Relaxed structures from a DFT study of MoO2(HCl)(NH2) adsorbed on Mo/N-terminated β-Mo2N(001)

They can include metastable forms and reference structures, such as a clean host or a free molecule. Learned potentials proposed many of the starting structures, and made any amorphous part.

A slab (ClH3Mo73N37O2), relaxed in rev-vdW-DF2 with the first 72 atoms held:
116
Lattice="12.0037 0 0 -3.0009 9.0027 0 0 0 27.5" pbc="T T F"
Mo 1.511 1.5 6
Mo 7.512 1.5 6
Mo -1.49 4.501 6
Mo 4.511 4.501 6
Mo 1.51 7.502 6
Mo 7.512 7.502 6
N 0.01 0 6.094
N 6.012 0 6.094
N 3.011 3.001 6.094
N 9.013 3.001 6.094
N 0.01 6.002 6.094
N 6.012 6.002 6.094
Mo 4.511 1.5 6.189
Mo 10.513 1.5 6.189
Mo 1.511 4.501 6.189
Mo 7.512 4.501 6.189
Mo -1.49 7.502 6.189
Mo 4.511 7.502 6.189
Mo 3.011 0 7.997
Mo 9.013 0 7.997
Mo 0.01 3.001 7.997
Mo 6.012 3.001 7.997
Mo 3.011 6.002 7.997
Mo 9.013 6.002 7.997
N 1.511 1.5 8.091
N 7.512 1.5 8.091
N -1.49 4.501 8.091
N 4.511 4.501 8.091
N 1.51 7.502 8.091
N 7.512 7.502 8.091
Mo 0.01 0 8.185
Mo 6.012 0 8.185
Mo 3.011 3.001 8.185
Mo 9.013 3.001 8.185
Mo 0.01 6.002 8.185
Mo 6.012 6.002 8.185
Mo 4.511 1.5 9.993
Mo 10.513 1.5 9.993
Mo 1.511 4.501 9.993
Mo 7.512 4.501 9.993
Mo -1.49 7.502 9.993
Mo 4.511 7.502 9.993
N 3.011 0 10.088
N 9.013 0 10.088
N 0.01 3.001 10.088
N 6.012 3.001 10.088
N 3.011 6.002 10.088
N 9.013 6.002 10.088
Mo 1.511 1.5 10.182
Mo 7.512 1.5 10.182
Mo -1.49 4.501 10.182
Mo 4.511 4.501 10.182
Mo 1.51 7.502 10.182
Mo 7.512 7.502 10.182
Mo 0.01 0 11.99
Mo 6.012 0 11.99
Mo 3.011 3.001 11.99
Mo 9.013 3.001 11.99
Mo 0.01 6.002 11.99
Mo 6.012 6.002 11.99
N 4.511 1.5 12.084
N 10.513 1.5 12.084
N 1.511 4.501 12.084
N 7.512 4.501 12.084
N -1.49 7.502 12.084
N 4.511 7.502 12.084
Mo 3.011 0 12.178
Mo 9.013 0 12.178
Mo 0.01 3.001 12.178
Mo 6.012 3.001 12.178
Mo 3.011 6.002 12.178
Mo 9.013 6.002 12.178
N 0.005 0.006 14.033
N 3.022 2.99 14.047
N 9.001 3.015 14.047
N 0.011 5.995 14.042
Mo 1.495 1.479 14.139
Mo 4.52 4.495 14.149
N 6.012 6.009 14.052
Mo 7.524 7.526 14.143
N 3.006 9 14.053
Mo 4.547 1.525 14.249
Mo 7.506 1.502 14.154
Mo -1.471 4.519 14.151
Mo 7.474 4.471 14.248
Mo 1.484 7.485 14.153
Mo 10.514 1.522 14.253
Mo 1.511 4.483 14.256
Mo -1.483 7.518 14.264
Mo 4.516 7.508 14.253
Mo 6.058 0.003 16.046
Mo 0.012 3.003 15.971
Mo 3.013 3.049 16.036
Mo 6.021 3.002 15.971
Mo 9.002 2.95 16.035
Mo 3.035 6.005 15.97
Mo 5.955 5.978 16.045
Mo 6.005 8.992 15.977
Mo 9.031 6.019 16.066
Mo -0.051 6.06 16.149
Mo 0.01 8.992 16.067
N 1.519 1.552 16.246
Mo -2.936 8.951 16.16
N 10.51 4.436 16.268
N 1.581 7.477 16.255
N 7.443 7.497 16.254
N 7.507 1.503 16.357
N 4.518 4.479 16.356
Mo -1.545 7.577 18.017
N 9.081 6.019 18.192
O -2.855 8.848 18.188
O -0.118 6.045 18.27
Cl 3.244 0.126 18.555
H 9.465 5.164 18.609
H 0.722 6.241 18.723
H 8.212 6.278 18.669

A slab (ClH3Mo73N37O2), relaxed in rev-vdW-DF2 with the first 72 atoms held:
116
Lattice="12.0037 0 0 -3.0009 9.0027 0 0 0 27.5" pbc="T T F"
Mo 1.511 1.5 6
Mo 7.512 1.5 6
Mo -1.49 4.501 6
Mo 4.511 4.501 6
Mo 1.51 7.502 6
Mo 7.512 7.502 6
N 0.01 0 6.094
N 6.012 0 6.094
N 3.011 3.001 6.094
N 9.013 3.001 6.094
N 0.01 6.002 6.094
N 6.012 6.002 6.094
Mo 4.511 1.5 6.189
Mo 10.513 1.5 6.189
Mo 1.511 4.501 6.189
Mo 7.512 4.501 6.189
Mo -1.49 7.502 6.189
Mo 4.511 7.502 6.189
Mo 3.011 0 7.997
Mo 9.013 0 7.997
Mo 0.01 3.001 7.997
Mo 6.012 3.001 7.997
Mo 3.011 6.002 7.997
Mo 9.013 6.002 7.997
N 1.511 1.5 8.091
N 7.512 1.5 8.091
N -1.49 4.501 8.091
N 4.511 4.501 8.091
N 1.51 7.502 8.091
N 7.512 7.502 8.091
Mo 0.01 0 8.185
Mo 6.012 0 8.185
Mo 3.011 3.001 8.185
Mo 9.013 3.001 8.185
Mo 0.01 6.002 8.185
Mo 6.012 6.002 8.185
Mo 4.511 1.5 9.993
Mo 10.513 1.5 9.993
Mo 1.511 4.501 9.993
Mo 7.512 4.501 9.993
Mo -1.49 7.502 9.993
Mo 4.511 7.502 9.993
N 3.011 0 10.088
N 9.013 0 10.088
N 0.01 3.001 10.088
N 6.012 3.001 10.088
N 3.011 6.002 10.088
N 9.013 6.002 10.088
Mo 1.511 1.5 10.182
Mo 7.512 1.5 10.182
Mo -1.49 4.501 10.182
Mo 4.511 4.501 10.182
Mo 1.51 7.502 10.182
Mo 7.512 7.502 10.182
Mo 0.01 0 11.99
Mo 6.012 0 11.99
Mo 3.011 3.001 11.99
Mo 9.013 3.001 11.99
Mo 0.01 6.002 11.99
Mo 6.012 6.002 11.99
N 4.511 1.5 12.084
N 10.513 1.5 12.084
N 1.511 4.501 12.084
N 7.512 4.501 12.084
N -1.49 7.502 12.084
N 4.511 7.502 12.084
Mo 3.011 0 12.178
Mo 9.013 0 12.178
Mo 0.01 3.001 12.178
Mo 6.012 3.001 12.178
Mo 3.011 6.002 12.178
Mo 9.013 6.002 12.178
N 0.004 0.009 14.04
N 3.023 2.99 14.047
N 0.012 6 14.032
Mo 1.494 1.496 14.117
N 9.002 3.019 14.052
Mo 4.527 4.488 14.149
N 6.017 6.006 14.055
Mo 1.499 7.485 14.138
N 3.011 9 14.053
Mo 4.553 1.531 14.249
Mo 7.504 1.502 14.156
Mo 10.51 1.526 14.249
Mo -1.481 4.525 14.162
Mo -1.481 7.509 14.244
Mo 7.527 7.517 14.153
Mo 1.502 4.479 14.252
Mo 7.479 4.477 14.256
Mo 4.519 7.509 14.259
Mo 6.046 0.007 16.047
Mo 0.011 3.005 15.968
Mo 3.017 3.043 16.037
Mo 6.016 3.001 15.975
Mo 8.992 2.957 16.041
Mo 3.032 6.003 15.963
Mo 5.957 5.979 16.05
Mo 5.997 8.995 15.977
Mo -0.058 6.04 16.118
Mo 9.037 6.03 16.108
Mo -2.956 8.945 16.105
Mo -0.006 8.98 16.096
N 1.502 1.558 16.227
N 10.502 4.437 16.282
N 1.58 7.464 16.252
N 7.431 7.5 16.258
N 7.498 1.503 16.357
N 4.518 4.478 16.354
Mo -1.444 7.601 17.995
O -0.101 8.862 18.106
O -0.098 6.058 18.223
N 9.1 6.051 18.276
Cl 11.791 0.158 18.579
H 0.739 6.394 18.601
H 9.426 5.162 18.67
H 8.201 6.283 18.712

A slab (ClH3Mo73N37O2), relaxed in rev-vdW-DF2 with the first 72 atoms held:
116
Lattice="12.0037 0 0 -3.0009 9.0027 0 0 0 27.5" pbc="T T F"
Mo 1.511 1.5 6
Mo 7.512 1.5 6
Mo -1.49 4.501 6
Mo 4.511 4.501 6
Mo 1.51 7.502 6
Mo 7.512 7.502 6
N 0.01 0 6.094
N 6.012 0 6.094
N 3.011 3.001 6.094
N 9.013 3.001 6.094
N 0.01 6.002 6.094
N 6.012 6.002 6.094
Mo 4.511 1.5 6.189
Mo 10.513 1.5 6.189
Mo 1.511 4.501 6.189
Mo 7.512 4.501 6.189
Mo -1.49 7.502 6.189
Mo 4.511 7.502 6.189
Mo 3.011 0 7.997
Mo 9.013 0 7.997
Mo 0.01 3.001 7.997
Mo 6.012 3.001 7.997
Mo 3.011 6.002 7.997
Mo 9.013 6.002 7.997
N 1.511 1.5 8.091
N 7.512 1.5 8.091
N -1.49 4.501 8.091
N 4.511 4.501 8.091
N 1.51 7.502 8.091
N 7.512 7.502 8.091
Mo 0.01 0 8.185
Mo 6.012 0 8.185
Mo 3.011 3.001 8.185
Mo 9.013 3.001 8.185
Mo 0.01 6.002 8.185
Mo 6.012 6.002 8.185
Mo 4.511 1.5 9.993
Mo 10.513 1.5 9.993
Mo 1.511 4.501 9.993
Mo 7.512 4.501 9.993
Mo -1.49 7.502 9.993
Mo 4.511 7.502 9.993
N 3.011 0 10.088
N 9.013 0 10.088
N 0.01 3.001 10.088
N 6.012 3.001 10.088
N 3.011 6.002 10.088
N 9.013 6.002 10.088
Mo 1.511 1.5 10.182
Mo 7.512 1.5 10.182
Mo -1.49 4.501 10.182
Mo 4.511 4.501 10.182
Mo 1.51 7.502 10.182
Mo 7.512 7.502 10.182
Mo 0.01 0 11.99
Mo 6.012 0 11.99
Mo 3.011 3.001 11.99
Mo 9.013 3.001 11.99
Mo 0.01 6.002 11.99
Mo 6.012 6.002 11.99
N 4.511 1.5 12.084
N 10.513 1.5 12.084
N 1.511 4.501 12.084
N 7.512 4.501 12.084
N -1.49 7.502 12.084
N 4.511 7.502 12.084
Mo 3.011 0 12.178
Mo 9.013 0 12.178
Mo 0.01 3.001 12.178
Mo 6.012 3.001 12.178
Mo 3.011 6.002 12.178
Mo 9.013 6.002 12.178
N 0.003 0.006 14.032
N 8.999 3.015 14.045
N 0.017 5.995 14.034
Mo 1.503 1.468 14.148
N 3.024 2.987 14.054
Mo -1.473 4.514 14.126
N 6.013 6.004 14.052
Mo 1.49 7.489 14.135
Mo 7.521 7.534 14.141
N 3.016 8.999 14.053
Mo 7.498 1.511 14.156
Mo 4.514 4.499 14.163
Mo 7.466 4.467 14.244
Mo -1.468 7.513 14.249
Mo 4.542 1.522 14.253
Mo 10.513 1.519 14.255
Mo 1.513 4.483 14.258
Mo 4.514 7.502 14.262
Mo 8.992 0.005 15.973
Mo 0.004 2.996 15.964
Mo 3.019 3.026 16.047
Mo 6.007 3.007 15.979
Mo 9.012 2.96 16.035
Mo 3.016 6.004 15.974
Mo 5.985 5.993 16.046
Mo -0.048 8.933 16.046
Mo 6.036 0.016 16.05
Mo 9.023 6.034 16.066
N -1.476 4.44 16.238
Mo 0.003 6.077 16.172
Mo -2.901 8.975 16.154
N 1.541 1.543 16.273
N 7.496 1.523 16.349
N 1.573 7.521 16.256
N 7.443 7.545 16.25
N 4.514 4.501 16.351
Mo -1.564 7.291 18.019
O 9.03 6.076 18.067
O -0.039 6.274 18.191
N 0.269 0.049 18.324
H 0.708 0.917 18.643
H 8.445 8.889 18.91
H 9.125 5.955 19.835
Cl 9.735 6.553 20.853
